Relaxed point defects in Dy6Ni16Ga7 (Fm-3m)

Each is one defect in a periodic cell, named by the atoms that it adds and removes. Nearby atoms may have rearranged, and its site needn't be the most stable one. Unless it was free, the lattice is the bulk crystal's, which may come from another functional.

One interstitial H atom (Dy6Ga7HNi16, net moment 2.5 μB), relaxed in r2SCAN with the lattice free:
30
Lattice="5.9412 0 -5.9412 -5.9412 -5.9412 0 0 5.9412 -5.9412" pbc="T T T"
Ga 2.946 2.944 -11.863
H 5.916 5.914 -11.863
Ni 2.039 2.037 -9.799
Ni 3.853 3.851 -9.799
Dy -0.025 -0.027 -9.314
Ga 2.946 -0.027 -8.892
Ga -0.025 2.944 -8.892
Ga 5.916 2.944 -8.892
Ga 2.946 5.914 -8.892
Ni 3.853 2.037 -7.985
Ni 2.039 3.851 -7.985
Ni -1.496 -1.498 -7.392
Ni 1.446 -1.498 -7.392
Ni -1.496 1.444 -7.392
Ni 1.446 1.444 -7.392
Dy -0.025 -3.419 -5.921
Dy -3.417 -0.027 -5.921
Ga -0.025 -0.027 -5.921
Dy 3.368 -0.027 -5.921
Ga 2.946 2.944 -5.921
Dy -0.025 3.365 -5.921
Ni -1.496 -1.498 -4.451
Ni 1.446 -1.498 -4.451
Ni -1.496 1.444 -4.451
Ni 1.446 1.444 -4.451
Ni -2.088 -3.905 -3.858
Ni -3.902 -2.091 -3.858
Dy -0.025 -0.027 -2.529
Ni -3.902 -3.905 -2.044
Ni -2.088 -2.091 -2.044
